Relaxed surfaces of Sr2Zn3As2O2 (I4/mmm)

Miller indices refer to the conventional cell with roughly a = 4.1 Å, c = 19.1 Å. A slab's termination, or an adsorbate's site, needn't be the most stable one. Unless it was free, the lattice is the bulk crystal's, which may come from another functional.

A (105) slab (16 As, 16 O, 16 Sr and 24 Zn atoms), relaxed in r2SCAN with the first 30 atoms held:
72
Lattice="8.1626 0 0 -2.0406 13.9334 0 0 0 26.5174" pbc="T T F"
As 0 2.188 11.443
As 4.081 2.188 11.443
Sr 0 13.534 11.657
Sr 4.081 13.534 11.657
O 0 10.945 11.869
Zn 2.041 10.945 11.869
O 4.081 10.945 11.869
Zn 6.122 10.945 11.869
Sr 0 8.355 12.081
Sr 4.081 8.355 12.081
As 2.041 5.768 12.295
As 6.122 5.768 12.295
Zn 2.041 3.231 12.564
Zn 6.122 3.231 12.564
O 2.041 9.45 13.259
O 6.122 9.45 13.259
Zn 0 1.737 13.954
Zn 4.081 1.737 13.954
As 2.041 13.133 14.222
As 6.122 13.133 14.222
Sr 0 10.546 14.436
Sr 4.081 10.546 14.436
O 0 7.956 14.648
Zn 2.041 7.956 14.648
O 4.081 7.956 14.648
Zn 6.122 7.956 14.648
Sr 0 5.367 14.86
Sr 4.081 5.367 14.86
As 2.041 2.779 15.075
As 6.122 2.779 15.075
O 0.002 1.567 8.008
As 4.085 5.139 8.589
As -0.004 5.218 8.59
Zn 4.088 7.621 8.669
Zn -0.005 7.672 8.699
Sr 1.896 2.543 8.804
Sr 6.266 2.537 8.803
O 2.243 0.046 9.137
O 5.918 0.044 9.137
Zn 0.006 0.064 9.064
Zn 4.081 0.003 9.301
As 2.055 8.803 9.335
Sr 0.018 11.287 9.348
Sr 4.064 11.295 9.346
As 6.109 8.822 9.362
Zn 2.044 6.127 9.71
Zn 6.119 6.124 9.731
O 6.124 12.466 10.242
O 2.038 12.295 10.459
Zn 4.083 4.739 11.109
Zn -0.002 4.756 11.114
Zn 2.042 0.212 15.403
Zn 6.12 0.228 15.409
O 6.124 6.606 16.059
O 2.038 6.435 16.275
Zn 2.044 12.777 16.787
Zn 6.119 12.774 16.807
Zn 6.123 4.965 17.217
Sr -0.018 7.614 17.169
Sr 4.098 7.606 17.172
As 2.054 10.079 17.156
As 6.107 10.098 17.183
O -0.202 4.922 17.381
O 4.285 4.923 17.38
Zn 2.034 4.904 17.454
Sr 0.145 2.425 17.713
Sr 3.937 2.431 17.714
Zn 0.005 11.229 17.818
Zn 4.075 11.28 17.848
As 0.004 13.682 17.928
As 4.078 13.762 17.929
O 2.039 3.401 18.509

A (105) slab (8 As, 8 O, 8 Sr and 12 Zn atoms), relaxed in r2SCAN with the first 16 atoms held:
36
Lattice="4.0813 0 0 -2.0406 13.9334 0 0 0 25.8226" pbc="T T F"
As 2.041 4.167 10.748
Sr 0 1.58 10.962
Zn 0 12.924 11.174
O 2.041 12.924 11.174
Sr 2.041 10.334 11.386
As 0 7.747 11.601
Zn 0 5.21 11.869
O 0 11.429 12.564
Zn 2.041 3.715 13.259
As 2.041 1.178 13.527
Sr 2.041 12.524 13.742
Zn 0 9.935 13.954
O 2.041 9.935 13.954
Sr 2.041 7.345 14.166
As 0 4.758 14.38
Zn 0 2.221 14.648
As 2.041 7.141 7.873
Zn 2.041 9.616 7.921
O 0 2.249 8.394
Sr 0 4.707 8.383
Zn 2.041 2.147 8.63
As 0 10.771 8.572
Sr 2.041 13.253 8.661
Zn 0 8.129 9.052
O 2.041 0.441 9.625
Zn 2.041 6.775 10.44
O 0 8.522 15.355
Zn 2.041 0.788 16.106
As 0 12.082 16.43
O 2.041 7.096 16.541
Sr 2.041 9.532 16.474
Zn 0 6.933 16.748
Zn 2.041 13.255 17.104
As 0 1.787 17.169
Sr 2.041 4.677 17.561
O 0 5.588 18.044

A (103) slab (12 As, 12 O, 12 Sr and 18 Zn atoms), relaxed in r2SCAN:
54
Lattice="4.0813 0 0 0 22.5843 0 0 0 25.6884" pbc="T T F"
O 2.041 22.513 7.919
Zn 0 0.263 8.076
Zn 0 5.012 8.718
Sr 0 8.691 8.734
Sr 2.041 20.2 8.675
Zn 2.041 16.485 8.895
As 2.041 6.26 9.125
As 0 2.608 9.296
O 2.041 10.098 9.293
As 0 17.752 9.292
As 2.041 14.082 9.41
O 0 21.458 9.557
Zn 2.041 3.802 10.153
Sr 0 11.633 10.208
Zn 0 15.278 10.307
Sr 2.041 0.255 10.46
O 0 9.124 11.093
Zn 2.041 9.243 11.139
Zn 0 20.265 11.183
O 2.041 20.341 11.226
Zn 0 2.832 11.894
Sr 0 6.633 11.931
Zn 2.041 14.207 11.963
Sr 2.041 17.878 12.019
As 2.041 4.134 12.715
O 2.041 8.011 12.763
As 2.041 11.78 12.764
As 0 15.459 12.924
O 0 19.227 12.925
As 0 0.52 12.973
Sr 0 9.36 13.67
Zn 0 13.032 13.726
Zn 2.041 1.823 13.794
Sr 2.041 20.606 13.757
O 0 6.898 14.462
Zn 2.041 6.974 14.506
Zn 0 17.995 14.549
O 2.041 18.115 14.595
Sr 0 4.4 15.228
Zn 2.041 11.96 15.382
Zn 0 0.853 15.536
Sr 2.041 15.606 15.481
O 2.041 5.781 16.132
As 0 13.157 16.278
As 2.041 2.046 16.392
As 2.041 9.487 16.396
O 0 17.141 16.395
As 0 20.979 16.564
Zn 0 10.753 16.793
Sr 0 7.039 17.013
Sr 2.041 18.547 16.955
Zn 2.041 22.226 16.971
Zn 2.041 4.391 17.612
O 0 4.726 17.769

A (118) slab (24 As, 24 O, 24 Sr and 36 Zn atoms), relaxed in r2SCAN with the first 38 atoms held:
108
Lattice="11.5436 0 0 2.8859 14.9429 0 0 0 26.3952" pbc="T T F"
Zn 2.886 10.484 11.365
Zn 8.658 10.484 11.365
Sr 2.886 7.233 11.955
Sr 8.658 7.233 11.955
As 5.772 14.754 12.015
As 11.544 14.754 12.015
Zn 1.443 1.898 12.281
Zn 4.329 1.898 12.281
Zn 7.215 1.898 12.281
Zn 10.101 1.898 12.281
O 4.329 9.369 12.281
O 7.215 9.369 12.281
O 10.101 9.369 12.281
O 12.987 9.369 12.281
As 2.886 3.985 12.548
As 8.658 3.985 12.548
Sr 5.772 11.505 12.607
Sr 11.544 11.505 12.607
Zn 5.772 8.255 13.198
Zn 11.544 8.255 13.198
Sr 5.772 5.004 13.788
Sr 11.544 5.004 13.788
As 2.886 12.524 13.847
As 8.658 12.524 13.847
O 1.443 7.14 14.114
O 4.329 7.14 14.114
O 7.215 7.14 14.114
O 10.101 7.14 14.114
Zn 4.329 14.611 14.114
Zn 7.215 14.611 14.114
Zn 10.101 14.611 14.114
Zn 12.987 14.611 14.114
As 5.772 1.756 14.38
As 11.544 1.756 14.38
Sr 2.886 9.276 14.44
Sr 8.658 9.276 14.44
Zn 2.886 6.025 15.03
Zn 8.658 6.025 15.03
As 8.599 4.416 8.21
As 2.947 4.493 8.201
Sr 8.662 11.919 8.407
Sr 2.886 11.972 8.417
Zn 11.552 0.341 8.624
As 8.656 8.547 8.702
O 4.319 14.053 8.709
O 13.013 14.056 8.716
Sr 3.177 0.863 8.804
Sr 8.377 0.864 8.828
Zn 1.611 6.545 8.79
Zn 7.343 6.497 8.794
Zn 9.934 6.479 8.769
Zn 4.203 6.563 8.813
As 2.889 8.636 8.76
O 7.184 13.782 8.818
O 10.139 13.778 8.813
Zn 5.778 12.855 9.705
Zn 11.54 12.862 9.716
As 11.561 2.199 10.135
Sr 5.809 9.414 10.148
Sr 11.506 9.403 10.147
As 5.759 2.1 10.197
Zn 7.229 4.145 10.334
Zn 1.56 4.198 10.27
Zn 4.325 4.166 10.312
Zn 9.98 4.172 10.291
O 4.323 11.7 10.403
O 12.995 11.7 10.409
O 7.194 11.548 10.465
O 10.123 11.548 10.469
As 11.545 6.206 10.673
As 5.772 6.253 10.727
Sr 8.662 13.817 10.834
Sr 2.88 13.746 11.078
Sr 2.892 2.763 15.317
Sr 8.653 2.693 15.561
As 5.771 10.303 15.722
As 11.543 10.257 15.668
O 7.192 4.961 15.926
O 10.121 4.962 15.931
O 1.449 4.81 15.992
O 4.32 4.809 15.986
Zn 4.212 12.311 16.125
Zn 7.335 12.337 16.104
Zn 12.991 12.343 16.084
Zn 10.086 12.364 16.061
Sr 5.81 7.106 16.248
Sr 11.506 7.095 16.247
As 11.557 14.409 16.199
As 5.754 14.311 16.26
Zn 5.775 3.648 16.68
Zn 11.537 3.655 16.69
Sr 6.052 0.702 17.567
Sr 11.252 0.704 17.591
O 7.177 2.731 17.583
O 10.132 2.727 17.577
As 2.882 7.873 17.635
Zn 13.113 9.946 17.582
Zn 4.161 9.964 17.606
Zn 7.382 10.031 17.626
Zn 9.973 10.012 17.601
O 1.452 2.456 17.687
O 4.303 2.453 17.679
As 8.66 7.962 17.693
Zn 2.877 1.226 17.772
Sr 2.886 4.537 17.978
Sr 8.653 4.591 17.988
As 2.825 12.016 18.194
As 8.716 12.093 18.185

A (101) slab (12 As, 12 O, 12 Sr and 18 Zn atoms), relaxed in r2SCAN:
54
Lattice="4.0813 0 0 0 19.4113 0 0 0 27.3702" pbc="T T F"
O 2.041 0.032 7.947
Zn 0 0.441 7.978
As 0 3.038 8.285
As 2.041 13.062 8.292
Zn 2.041 4.153 8.792
Zn 0 14.18 8.815
Sr 2.041 17.473 9.333
Sr 0 7.715 9.538
O 2.041 9.22 9.619
O 0 18.914 9.811
Sr 0 10.96 9.937
Sr 2.041 1.096 10.227
Zn 2.041 13.97 10.648
Zn 0 4.052 10.653
As 2.041 5.645 10.854
As 0 15.526 11.002
O 0 8.947 11.626
Zn 2.041 9.039 11.64
Zn 0 18.376 11.755
O 2.041 18.498 11.796
As 2.041 12.035 12.363
As 0 2.253 12.47
Zn 0 13.55 12.64
Zn 2.041 3.774 12.653
Sr 0 6.915 13.287
Sr 2.041 16.481 13.376
O 2.041 8.468 13.583
O 0 18.075 13.787
Sr 0 10.062 13.994
Sr 2.041 0.217 14.083
Zn 0 3.357 14.717
Zn 2.041 12.993 14.731
As 2.041 4.878 14.9
As 0 14.508 15.007
O 0 8.045 15.574
Zn 2.041 8.166 15.615
Zn 0 17.504 15.73
O 2.041 17.595 15.744
As 2.041 11.016 16.369
As 0 1.486 16.517
Zn 2.041 3.08 16.717
Zn 0 12.573 16.722
Sr 0 6.035 17.144
Sr 2.041 15.582 17.434
O 2.041 7.629 17.559
O 0 17.322 17.751
Sr 2.041 18.828 17.832
Sr 0 9.069 18.037
Zn 0 2.978 18.578
Zn 2.041 12.363 18.555
As 2.041 4.093 19.085
As 0 13.481 19.078
Zn 2.041 6.69 19.392
O 0 7.099 19.424
